Relaxed structures from a DFT study of AlHMe2 adsorbed on hydroxylated anatase TiO2(001), with 4.7 terminal OH per nm²

They can include metastable forms and reference structures, such as a clean host or a free molecule. Learned potentials proposed many of the starting structures, and made any amorphous part.

A slab (AlC2H19O78Ti36), relaxed in r2SCAN+rVV10 with the first 63 atoms held:
136
Lattice="11.3252 0 0 0 11.3252 0 0 0 33" pbc="T T F"
H 8.209 0.358 5
H 1.219 0.565 5.51
H 5.074 3.08 5.616
O 7.602 0.597 5.709
H 11.316 2.146 5.725
O 0.296 0.587 5.818
O 3.492 0.589 5.821
H 3.692 1.567 5.768
H 7.426 2.144 5.76
O 11.254 3.138 5.788
O 4.137 3.077 5.883
O 7.269 3.125 5.881
O 0.017 5.879 6.621
O 3.733 5.895 6.627
O 7.56 5.909 6.598
O 11.28 9.149 6.622
O 3.805 9.166 6.598
O 7.571 9.197 6.658
Ti 11.31 4.165 7.205
Ti 3.755 10.856 7.22
Ti 7.536 10.867 7.233
Ti 3.772 4.221 7.28
Ti 7.527 4.213 7.252
Ti 11.322 10.812 7.269
Ti -0.001 7.499 7.414
Ti 3.772 7.538 7.405
Ti 7.549 7.511 7.417
O 9.453 11.131 7.65
O 5.666 11.151 7.643
O 1.909 3.917 7.657
O 9.411 4.004 7.693
O 5.644 4.198 7.778
O 5.663 7.532 7.775
O 9.434 7.519 7.785
O 1.884 7.566 7.78
O 1.871 10.9 7.752
O 3.765 3.738 9.233
O 7.541 3.722 9.218
O 11.323 3.737 9.187
O 7.551 11.246 9.197
O 11.315 11.25 9.237
O 3.781 11.277 9.204
O 3.774 7.502 9.328
O 7.546 7.479 9.333
O 11.324 7.494 9.337
Ti 1.874 3.714 9.639
Ti 9.431 3.734 9.633
Ti 5.655 11.305 9.639
Ti 9.438 11.298 9.65
Ti 5.659 3.75 9.663
Ti 1.887 7.501 9.727
Ti 5.658 7.518 9.728
Ti 9.437 7.51 9.728
Ti 1.89 11.271 9.658
O 1.877 1.839 10.058
O 5.665 1.846 10.059
O 9.434 1.844 10.06
O 1.883 5.615 10.093
O 5.657 5.631 10.125
O 9.435 5.617 10.103
O 1.894 9.389 10.119
O 5.66 9.404 10.093
O 9.427 9.398 10.096
O 5.649 11.284 11.607
O 1.91 3.723 11.656
O 5.662 3.719 11.694
O 9.383 3.728 11.66
O 1.881 7.504 11.683
O 5.649 7.527 11.699
O 9.447 7.509 11.681
O 1.856 11.291 11.665
O 9.463 11.293 11.651
Ti 1.847 9.409 12.049
Ti 5.665 9.412 12.038
Ti 9.478 9.413 12.045
Ti 5.65 1.827 12.081
Ti 1.88 1.864 12.094
Ti 9.424 1.876 12.083
Ti 1.898 5.601 12.096
Ti 5.661 5.588 12.115
Ti 9.406 5.602 12.103
O 3.759 9.436 12.448
O 7.564 9.413 12.438
O 3.762 1.818 12.519
O 7.545 1.781 12.492
O 11.307 1.88 12.502
O 11.322 5.532 12.513
O 3.777 5.622 12.527
O 7.529 5.631 12.541
O 0.004 9.371 12.46
O 5.664 1.489 13.99
O 1.896 5.904 14.028
O 9.426 5.87 14.025
O 9.471 9.337 14.017
O 1.858 9.358 14.031
O 5.664 9.492 13.992
O 1.874 1.806 14.071
O 9.401 1.865 14.081
O 5.64 5.785 14.089
Ti 7.568 9.407 14.34
Ti 3.778 9.451 14.341
Ti 7.55 1.425 14.467
Ti 3.772 1.457 14.502
Ti 11.313 1.559 14.479
Ti 11.314 5.918 14.453
Ti 3.784 6.092 14.498
Ti 7.544 6.061 14.543
Ti 0.016 9.401 14.476
O 11.237 11.204 14.849
O 3.807 7.768 15.084
O 7.501 7.775 15.117
O 3.691 11.087 15.122
O 7.648 11.081 15.094
O 11.271 7.611 15.199
O 0.02 4.841 15.818
O 4.017 2.523 15.896
O 7.198 2.517 15.913
H 3.86 3.503 16.019
H 7.553 4.072 16.046
O 3.673 5.064 16.023
O 7.623 5.063 15.983
H 11.306 3.872 16.098
O 11.309 2.373 16.16
H 6.262 2.516 16.18
H 0.354 9.564 16.373
H 3.127 5.406 16.747
H 10.983 1.927 16.947
Al 0.058 8.006 17.006
H 2.567 7.421 17.231
H 8.937 8.698 17.473
H 9.159 6.973 17.705
H 1.503 6.123 17.85
C 1.66 7.208 17.802
C 9.632 7.948 17.861
H 1.834 7.545 18.827
H 9.705 8.102 18.941

A slab (AlC2H19O78Ti36), relaxed in r2SCAN+rVV10 with the first 63 atoms held:
136
Lattice="11.3252 0 0 0 11.3252 0 0 0 33" pbc="T T F"
H 8.209 0.358 5
H 1.219 0.565 5.51
H 5.074 3.08 5.616
O 7.602 0.597 5.709
H 11.316 2.146 5.725
O 0.296 0.587 5.818
O 3.492 0.589 5.821
H 3.692 1.567 5.768
H 7.426 2.144 5.76
O 11.254 3.138 5.788
O 4.137 3.077 5.883
O 7.269 3.125 5.881
O 0.017 5.879 6.621
O 3.733 5.895 6.627
O 7.56 5.909 6.598
O 11.28 9.149 6.622
O 3.805 9.166 6.598
O 7.571 9.197 6.658
Ti 11.31 4.165 7.205
Ti 3.755 10.856 7.22
Ti 7.536 10.867 7.233
Ti 3.772 4.221 7.28
Ti 7.527 4.213 7.252
Ti 11.322 10.812 7.269
Ti -0.001 7.499 7.414
Ti 3.772 7.538 7.405
Ti 7.549 7.511 7.417
O 9.453 11.131 7.65
O 5.666 11.151 7.643
O 1.909 3.917 7.657
O 9.411 4.004 7.693
O 5.644 4.198 7.778
O 5.663 7.532 7.775
O 9.434 7.519 7.785
O 1.884 7.566 7.78
O 1.871 10.9 7.752
O 3.765 3.738 9.233
O 7.541 3.722 9.218
O 11.323 3.737 9.187
O 7.551 11.246 9.197
O 11.315 11.25 9.237
O 3.781 11.277 9.204
O 3.774 7.502 9.328
O 7.546 7.479 9.333
O 11.324 7.494 9.337
Ti 1.874 3.714 9.639
Ti 9.431 3.734 9.633
Ti 5.655 11.305 9.639
Ti 9.438 11.298 9.65
Ti 5.659 3.75 9.663
Ti 1.887 7.501 9.727
Ti 5.658 7.518 9.728
Ti 9.437 7.51 9.728
Ti 1.89 11.271 9.658
O 1.877 1.839 10.058
O 5.665 1.846 10.059
O 9.434 1.844 10.06
O 1.883 5.615 10.093
O 5.657 5.631 10.125
O 9.435 5.617 10.103
O 1.894 9.389 10.119
O 5.66 9.404 10.093
O 9.427 9.398 10.096
O 5.648 11.293 11.628
O 9.43 11.289 11.627
O 1.881 3.721 11.669
O 5.656 3.723 11.69
O 9.433 3.718 11.682
O 1.866 7.512 11.664
O 5.669 7.515 11.694
O 9.434 7.507 11.69
O 1.891 11.292 11.66
Ti 1.873 9.415 12.038
Ti 5.663 9.414 12.03
Ti 9.426 9.409 12.031
Ti 5.672 1.846 12.102
Ti 9.422 1.849 12.095
Ti 1.88 1.867 12.098
Ti 1.871 5.618 12.091
Ti 5.672 5.596 12.12
Ti 9.436 5.591 12.126
O 3.767 9.368 12.426
O 7.543 9.398 12.428
O 11.316 9.389 12.432
O 0.003 1.797 12.53
O 3.76 1.809 12.544
O 7.546 1.817 12.514
O 3.773 5.614 12.519
O 11.323 5.584 12.539
O 7.544 5.608 12.57
O 5.661 1.638 14.05
O 9.432 1.609 14.046
O 1.892 6.075 13.973
O 1.881 9.415 13.991
O 5.652 9.458 13.977
O 9.428 9.461 13.982
O 1.877 1.792 14.113
O 5.629 5.807 14.096
O 9.456 5.858 14.07
Ti 3.768 9.402 14.329
Ti 7.542 9.4 14.356
Ti 11.313 9.414 14.351
Ti 0.005 1.438 14.502
Ti 3.776 1.447 14.503
Ti 7.556 1.396 14.528
Ti 0.013 6.099 14.51
Ti 3.768 6.089 14.456
Ti 7.555 6.047 14.551
O 3.74 11.106 15.046
O 3.806 7.768 15.11
O 7.533 7.77 15.126
O 11.29 7.8 15.146
O 0.019 11.096 15.103
O 7.522 11.05 15.152
O 3.405 4.887 15.812
O 0.296 5.028 15.889
O 7.561 2.437 15.99
O 11.117 2.525 15.986
H 3.777 3.429 16.023
H 0.104 4.049 15.989
H 7.595 4.008 16.026
O 7.58 5.006 15.951
O 3.926 2.426 16.094
H 2.484 4.937 16.13
H 10.294 2.428 16.485
H 6.892 2.23 16.778
H 6.119 2.027 17.709
H 4.529 10.692 17.665
Al 4.463 1.953 17.859
H 2.869 11.248 17.877
C 3.905 0.102 18.181
H 4.191 4.415 18.601
H 2.687 3.529 18.849
C 3.778 3.453 18.916
H 3.963 11.196 19.249
H 4.017 3.337 19.977

A slab (AlC2H19O78Ti36), relaxed in r2SCAN+rVV10 with the first 63 atoms held:
136
Lattice="11.3252 0 0 0 11.3252 0 0 0 33" pbc="T T F"
H 8.209 0.358 5
H 1.219 0.565 5.51
H 5.074 3.08 5.616
O 7.602 0.597 5.709
H 11.316 2.146 5.725
O 0.296 0.587 5.818
O 3.492 0.589 5.821
H 3.692 1.567 5.768
H 7.426 2.144 5.76
O 11.254 3.138 5.788
O 4.137 3.077 5.883
O 7.269 3.125 5.881
O 0.017 5.879 6.621
O 3.733 5.895 6.627
O 7.56 5.909 6.598
O 11.28 9.149 6.622
O 3.805 9.166 6.598
O 7.571 9.197 6.658
Ti 11.31 4.165 7.205
Ti 3.755 10.856 7.22
Ti 7.536 10.867 7.233
Ti 3.772 4.221 7.28
Ti 7.527 4.213 7.252
Ti 11.322 10.812 7.269
Ti -0.001 7.499 7.414
Ti 3.772 7.538 7.405
Ti 7.549 7.511 7.417
O 9.453 11.131 7.65
O 5.666 11.151 7.643
O 1.909 3.917 7.657
O 9.411 4.004 7.693
O 5.644 4.198 7.778
O 5.663 7.532 7.775
O 9.434 7.519 7.785
O 1.884 7.566 7.78
O 1.871 10.9 7.752
O 3.765 3.738 9.233
O 7.541 3.722 9.218
O 11.323 3.737 9.187
O 7.551 11.246 9.197
O 11.315 11.25 9.237
O 3.781 11.277 9.204
O 3.774 7.502 9.328
O 7.546 7.479 9.333
O 11.324 7.494 9.337
Ti 1.874 3.714 9.639
Ti 9.431 3.734 9.633
Ti 5.655 11.305 9.639
Ti 9.438 11.298 9.65
Ti 5.659 3.75 9.663
Ti 1.887 7.501 9.727
Ti 5.658 7.518 9.728
Ti 9.437 7.51 9.728
Ti 1.89 11.271 9.658
O 1.877 1.839 10.058
O 5.665 1.846 10.059
O 9.434 1.844 10.06
O 1.883 5.615 10.093
O 5.657 5.631 10.125
O 9.435 5.617 10.103
O 1.894 9.389 10.119
O 5.66 9.404 10.093
O 9.427 9.398 10.096
O 5.649 11.293 11.628
O 9.429 11.289 11.628
O 1.881 3.721 11.669
O 5.655 3.723 11.691
O 9.432 3.719 11.682
O 1.867 7.512 11.664
O 5.667 7.516 11.694
O 9.433 7.507 11.69
O 1.889 11.292 11.659
Ti 1.873 9.415 12.038
Ti 5.663 9.414 12.03
Ti 9.425 9.409 12.031
Ti 5.671 1.845 12.101
Ti 9.422 1.85 12.095
Ti 1.879 1.866 12.098
Ti 1.871 5.618 12.09
Ti 5.671 5.596 12.12
Ti 9.435 5.591 12.126
O 3.766 9.372 12.427
O 7.543 9.396 12.428
O 11.316 9.388 12.432
O 0.002 1.798 12.531
O 3.76 1.808 12.544
O 7.546 1.818 12.514
O 3.772 5.615 12.518
O 11.322 5.583 12.539
O 7.544 5.607 12.571
O 5.661 1.635 14.048
O 9.431 1.617 14.048
O 1.891 6.081 13.971
O 1.881 9.421 13.992
O 5.652 9.46 13.976
O 9.427 9.46 13.982
O 1.876 1.786 14.111
O 5.627 5.81 14.095
O 9.456 5.858 14.071
Ti 3.768 9.408 14.331
Ti 7.541 9.398 14.356
Ti 11.313 9.414 14.351
Ti 0.004 1.439 14.503
Ti 3.777 1.448 14.503
Ti 7.556 1.395 14.528
Ti 0.013 6.1 14.509
Ti 3.766 6.096 14.454
Ti 7.554 6.044 14.551
O 3.805 7.773 15.111
O 7.532 7.768 15.126
O 11.29 7.801 15.146
O 7.524 11.05 15.149
O 0.013 11.097 15.104
O 3.745 11.107 15.057
O 3.401 4.896 15.811
O 0.299 5.028 15.887
O 7.575 4.998 15.948
O 7.546 2.429 15.997
O 11.13 2.524 15.99
H 3.772 3.444 16.011
H 0.108 4.05 15.988
H 7.581 4.001 16.032
O 3.92 2.44 16.083
H 2.479 4.947 16.128
H 10.318 2.419 16.506
H 6.877 2.184 16.77
H 6.091 1.891 17.681
H 4.266 10.706 17.766
H 2.664 0.104 17.883
Al 4.438 1.971 17.856
C 3.7 0.194 18.228
H 4.393 4.47 18.524
H 2.824 3.726 18.827
C 3.905 3.556 18.875
H 3.689 0 19.305
H 4.154 3.45 19.935

A slab (AlC2H19O78Ti36), relaxed in r2SCAN+rVV10 with the first 63 atoms held:
136
Lattice="11.3252 0 0 0 11.3252 0 0 0 33" pbc="T T F"
H 8.209 0.358 5
H 1.219 0.565 5.51
H 5.074 3.08 5.616
O 7.602 0.597 5.709
H 11.316 2.146 5.725
O 0.296 0.587 5.818
O 3.492 0.589 5.821
H 3.692 1.567 5.768
H 7.426 2.144 5.76
O 11.254 3.138 5.788
O 4.137 3.077 5.883
O 7.269 3.125 5.881
O 0.017 5.879 6.621
O 3.733 5.895 6.627
O 7.56 5.909 6.598
O 11.28 9.149 6.622
O 3.805 9.166 6.598
O 7.571 9.197 6.658
Ti 11.31 4.165 7.205
Ti 3.755 10.856 7.22
Ti 7.536 10.867 7.233
Ti 3.772 4.221 7.28
Ti 7.527 4.213 7.252
Ti 11.322 10.812 7.269
Ti -0.001 7.499 7.414
Ti 3.772 7.538 7.405
Ti 7.549 7.511 7.417
O 9.453 11.131 7.65
O 5.666 11.151 7.643
O 1.909 3.917 7.657
O 9.411 4.004 7.693
O 5.644 4.198 7.778
O 5.663 7.532 7.775
O 9.434 7.519 7.785
O 1.884 7.566 7.78
O 1.871 10.9 7.752
O 3.765 3.738 9.233
O 7.541 3.722 9.218
O 11.323 3.737 9.187
O 7.551 11.246 9.197
O 11.315 11.25 9.237
O 3.781 11.277 9.204
O 3.774 7.502 9.328
O 7.546 7.479 9.333
O 11.324 7.494 9.337
Ti 1.874 3.714 9.639
Ti 9.431 3.734 9.633
Ti 5.655 11.305 9.639
Ti 9.438 11.298 9.65
Ti 5.659 3.75 9.663
Ti 1.887 7.501 9.727
Ti 5.658 7.518 9.728
Ti 9.437 7.51 9.728
Ti 1.89 11.271 9.658
O 1.877 1.839 10.058
O 5.665 1.846 10.059
O 9.434 1.844 10.06
O 1.883 5.615 10.093
O 5.657 5.631 10.125
O 9.435 5.617 10.103
O 1.894 9.389 10.119
O 5.66 9.404 10.093
O 9.427 9.398 10.096
O 5.665 11.298 11.631
O 1.863 3.714 11.675
O 5.677 3.721 11.695
O 9.433 3.731 11.681
O 1.898 7.494 11.711
O 5.646 7.514 11.712
O 9.433 7.518 11.678
O 1.881 11.29 11.652
O 9.43 11.301 11.652
Ti 9.432 1.867 12.015
Ti 1.889 9.399 12.016
Ti 5.653 9.412 12.005
Ti 9.432 9.408 12.004
Ti 1.905 1.831 12.057
Ti 5.639 1.834 12.058
Ti 1.891 5.585 12.077
Ti 5.653 5.595 12.085
Ti 9.433 5.62 12.071
O 3.772 9.437 12.432
O 7.544 9.407 12.423
O 11.32 9.399 12.425
O 3.771 1.825 12.513
O 7.586 1.782 12.548
O 11.281 1.779 12.545
O 0.007 5.622 12.541
O 7.536 5.631 12.549
O 3.772 5.618 12.577
O 1.877 1.667 14.047
O 5.665 1.65 14.043
O 9.437 6.019 14.011
O 9.432 9.4 14.003
O 1.878 9.466 14.011
O 5.661 9.473 14.004
O 1.873 5.741 14.145
O 5.668 5.725 14.157
O 9.433 1.951 14.27
Ti 3.771 9.447 14.314
Ti 7.543 9.428 14.296
Ti 11.321 9.429 14.297
Ti 7.559 1.482 14.422
Ti 11.304 1.484 14.417
Ti 0.006 6.083 14.447
Ti 3.771 1.446 14.477
Ti 3.784 6.058 14.498
Ti 7.546 6.079 14.458
O 3.76 7.743 15.043
O 7.61 11.152 15.024
O 11.258 11.154 15.02
O 0.037 7.762 15.088
O 7.502 7.761 15.082
O 3.766 11.096 15.114
O 3.787 2.509 15.939
O 7.937 4.977 15.921
O 10.952 4.998 15.931
O 0.486 2.659 16.017
O 7.049 2.655 16.017
H 3.785 3.508 16.02
H 7.343 3.649 16.009
H 0.201 3.655 16.006
H 1.454 2.629 16.114
H 6.081 2.634 16.131
O 3.772 5.061 16.097
Al 9.44 4.923 16.787
H 3.157 5.377 16.767
H 9.977 7.14 16.968
H 8.315 6.862 17.695
H 9.105 8.419 17.731
C 9.288 7.348 17.798
H 9.484 2.946 18.347
C 9.455 4.03 18.498
H 9.748 7.102 18.752
H 8.562 4.248 19.087
H 10.331 4.29 19.096
